Relaxed surfaces of MgNi2F6 (P42/mnm)

Miller indices refer to the conventional cell with roughly a = 4.6 Å, c = 9.2 Å. A slab's termination, or an adsorbate's site, needn't be the most stable one. Unless it was free, the lattice is the bulk crystal's, which may come from another functional.

A (110) slab (48 F, 8 Mg and 16 Ni atoms), relaxed in r2SCAN+U:
72
Lattice="6.5758 0 0 0 9.2034 0 0 0 26.797" pbc="T T F"
F 0 0 7.161
F 0 3.061 7.164
F 0 6.142 7.164
Ni 0 1.534 8.347
Mg 0 4.602 8.291
Ni 0 7.669 8.347
F 2.057 1.519 8.38
F 4.519 1.519 8.38
F 2.04 4.602 8.384
F 4.536 4.602 8.384
F 2.057 7.684 8.38
F 4.519 7.684 8.38
Ni 3.288 3.065 8.548
Ni 3.288 6.138 8.548
Mg 3.288 0 8.597
F 0 0 9.734
F 0 3.101 9.711
F 0 6.102 9.711
F 3.288 0 10.512
F 3.288 3.082 10.504
F 3.288 6.122 10.504
Mg 0 0 11.69
F 1.295 1.521 11.743
F 5.281 1.521 11.743
Ni 0 3.073 11.689
F 1.316 4.602 11.739
F 5.26 4.602 11.739
Ni 0 6.13 11.689
F 1.295 7.682 11.743
F 5.281 7.682 11.743
Ni 3.288 1.537 11.822
Mg 3.288 4.602 11.817
Ni 3.288 7.666 11.822
F 3.288 0 13.112
F 3.288 3.085 13.091
F 3.288 6.118 13.091
F 0 0 13.685
F 0 3.085 13.706
F 0 6.118 13.706
Ni 0 1.537 14.975
Mg 0 4.602 14.98
Ni 0 7.666 14.975
Mg 3.288 0 15.106
F 1.993 1.521 15.054
F 4.583 1.521 15.054
Ni 3.288 3.073 15.108
F 1.972 4.602 15.057
F 4.604 4.602 15.057
Ni 3.288 6.13 15.108
F 1.993 7.682 15.054
F 4.583 7.682 15.054
F 0 0 16.285
F 0 3.082 16.293
F 0 6.122 16.293
F 3.288 0 17.063
F 3.288 3.101 17.086
F 3.288 6.102 17.086
Mg 0 0 18.2
Ni 0 3.065 18.249
Ni 0 6.138 18.249
F 1.231 1.519 18.417
F 5.345 1.519 18.417
F 1.248 4.602 18.413
F 5.328 4.602 18.413
F 1.231 7.684 18.417
F 5.345 7.684 18.417
Ni 3.288 1.534 18.45
Mg 3.288 4.602 18.505
Ni 3.288 7.669 18.45
F 3.288 0 19.636
F 3.288 3.061 19.633
F 3.288 6.142 19.633

A (100) slab (36 F, 6 Mg and 12 Ni atoms), relaxed in r2SCAN+U:
54
Lattice="4.6498 0 0 0 9.2034 0 0 0 27.7924" pbc="T T F"
F 0.725 1.539 7.116
F 0.762 4.602 7.142
F 0.725 7.665 7.116
Mg 0.115 0 8.075
Ni 0.046 3.066 8.077
Ni 0.046 6.137 8.077
F 3.674 1.5 8.915
F 3.665 4.602 8.929
F 3.674 7.703 8.915
F 1.4 0 9.525
F 1.397 3.075 9.53
F 1.397 6.129 9.53
Ni 2.357 1.533 10.407
Mg 2.344 4.602 10.395
Ni 2.357 7.67 10.407
F 3.309 0 11.307
F 3.294 3.086 11.285
F 3.294 6.117 11.285
F 0.967 1.52 11.846
F 0.976 4.602 11.828
F 0.967 7.684 11.846
Mg 0.033 0 12.735
Ni 0.031 3.069 12.73
Ni 0.031 6.134 12.73
F 3.751 1.52 13.627
F 3.739 4.602 13.636
F 3.751 7.683 13.627
F 1.414 0 14.156
F 1.427 3.082 14.165
F 1.427 6.122 14.165
Ni 2.356 1.533 15.062
Mg 2.357 4.602 15.057
Ni 2.356 7.671 15.062
F 3.29 3.082 15.948
F 3.29 6.121 15.948
F 3.3 0 15.966
F 0.967 1.515 16.506
F 0.983 4.602 16.484
F 0.967 7.688 16.506
Mg 0.019 0 17.396
Ni 0.032 3.068 17.385
Ni 0.032 6.135 17.385
F 3.724 1.526 18.265
F 3.727 4.602 18.27
F 3.724 7.677 18.265
F 1.342 0 18.86
F 1.351 3.102 18.874
F 1.351 6.102 18.874
Ni 2.37 1.535 19.715
Mg 2.44 4.602 19.718
Ni 2.37 7.668 19.715
F 3.081 0 20.654
F 3.047 3.063 20.679
F 3.047 6.141 20.679

A (103) slab (48 F, 8 Mg and 16 Ni atoms), relaxed in r2SCAN+U:
72
Lattice="4.6498 0 0 0 16.712 0 0 0 23.5898" pbc="T T F"
F 3.736 0.076 7.24
F 3.707 5.659 7.246
F 3.238 8.432 7.24
F 3.268 14.015 7.245
F 3.239 2.862 7.253
F 3.736 11.218 7.253
Ni 4.545 1.646 7.999
Mg 2.464 4.42 8.021
Ni 4.54 7.214 8
Ni 2.429 10.002 7.999
Mg 4.51 12.776 8.021
Ni 2.434 15.57 8
F 1.425 0.506 8.689
F 0.907 3.307 8.661
F 1.41 6.05 8.669
F 0.9 8.862 8.689
F 1.418 11.662 8.661
F 0.915 14.406 8.669
F 3.761 1.733 9.818
F 3.212 4.522 9.817
F 3.76 7.328 9.819
F 3.214 10.089 9.817
F 3.763 12.878 9.817
F 3.214 15.683 9.819
Mg 2.299 0.594 10.507
Ni 0.033 3.379 10.513
Ni 2.296 6.168 10.512
Mg 0.026 8.95 10.507
Ni 2.292 11.735 10.513
Ni 0.029 14.524 10.512
F 1.47 2.229 11.256
F 0.87 5.026 11.289
F 1.441 7.814 11.269
F 0.855 10.585 11.256
F 1.455 13.382 11.288
F 0.884 16.17 11.269
F 3.195 0.636 12.301
F 3.795 3.433 12.334
F 3.209 6.204 12.321
F 3.78 8.992 12.301
F 3.18 11.789 12.333
F 3.766 14.56 12.32
Ni 2.358 2.283 13.077
Mg 4.624 5.068 13.083
Ni 2.354 7.85 13.078
Ni 4.617 10.639 13.077
Mg 2.351 13.424 13.083
Ni 4.621 16.206 13.078
F 0.887 1.14 13.773
F 1.436 3.929 13.772
F 0.889 6.69 13.771
F 1.438 9.496 13.773
F 0.889 12.285 13.772
F 1.436 15.047 13.771
F 3.232 2.356 14.929
F 3.75 5.156 14.901
F 3.24 7.968 14.92
F 3.743 10.712 14.929
F 3.225 13.512 14.901
F 3.735 16.324 14.921
Mg 0.139 1.242 15.569
Ni 2.221 4.016 15.591
Ni 0.109 6.804 15.59
Mg 2.186 9.598 15.568
Ni 0.104 12.372 15.59
Ni 2.216 15.16 15.59
F 1.382 0.003 16.344
F 0.914 2.8 16.337
F 1.412 5.586 16.35
F 0.943 8.359 16.344
F 1.411 11.156 16.337
F 0.913 13.942 16.349

A (210) slab (60 F, 10 Mg and 20 Ni atoms), relaxed in r2SCAN+U with the first 36 atoms held:
90
Lattice="9.2034 0 0 0 10.3973 0 0 0 25.3303" pbc="T T F"
Ni 1.534 1.04 10.692
Mg 4.602 1.04 10.692
Ni 7.67 1.04 10.692
F 1.516 2.937 11.325
F 4.602 2.919 11.319
F 7.688 2.937 11.325
F 0 7.691 11.532
F 3.086 7.686 11.55
F 6.117 7.686 11.55
Mg 0 4.159 11.732
Ni 3.068 4.159 11.732
Ni 6.136 4.159 11.732
F 0 0.627 11.932
F 3.086 0.632 11.915
F 6.117 0.632 11.915
F 1.516 5.381 12.14
F 4.602 5.398 12.145
F 7.688 5.381 12.14
Ni 1.534 7.278 12.772
Mg 4.602 7.278 12.772
Ni 7.67 7.278 12.772
F 1.516 9.175 13.404
F 4.602 9.158 13.398
F 7.688 9.175 13.404
F 0 3.532 13.612
F 3.086 3.527 13.629
F 6.117 3.527 13.629
Mg 0 0 13.812
Ni 3.068 0 13.812
Ni 6.136 0 13.812
F 0 6.865 14.011
F 3.086 6.871 13.994
F 6.117 6.871 13.994
F 1.516 1.222 14.219
F 4.602 1.24 14.225
F 7.688 1.222 14.219
F 1.533 0.981 7.031
F 4.602 0.972 7.05
F 7.67 0.981 7.031
F 0 5.632 7.427
F 3.062 5.612 7.429
F 6.142 5.612 7.429
Mg 0 1.992 7.607
Ni 3.064 2.034 7.59
Ni 6.14 2.034 7.59
F 1.505 3.275 7.936
F 4.602 3.288 7.948
F 7.699 3.275 7.936
Ni 1.533 5.201 8.535
Mg 4.602 5.207 8.482
Ni 7.67 5.201 8.535
F 1.533 7.2 9.158
F 4.602 7.18 9.164
F 7.671 7.2 9.158
F 0 1.398 9.468
F 3.079 1.397 9.479
F 6.124 1.397 9.479
Mg 0 8.263 9.696
Ni 3.068 8.295 9.68
Ni 6.136 8.295 9.68
F 0 4.835 9.881
F 3.098 4.827 9.859
F 6.105 4.827 9.859
F 1.514 9.533 9.972
F 4.602 9.543 9.996
F 7.689 9.533 9.972
Ni 1.534 3.093 14.913
Mg 4.602 3.072 14.939
Ni 7.669 3.093 14.913
F 4.602 5.042 15.575
F 1.522 5.058 15.616
F 7.681 5.058 15.616
F 0 9.706 15.671
F 3.101 9.72 15.697
F 6.102 9.72 15.697
Ni 3.064 6.242 15.845
Ni 6.14 6.242 15.845
Mg 0 6.255 15.818
F 0 2.741 16.073
F 3.069 2.748 16.064
F 6.134 2.748 16.064
F 1.52 7.383 16.449
F 7.683 7.383 16.449
F 4.602 7.38 16.453
Mg 4.602 9.302 16.998
Ni 1.535 9.354 16.951
Ni 7.668 9.354 16.951
F 0 9.247 18.115
F 3.059 9.253 18.118
F 6.144 9.253 18.118
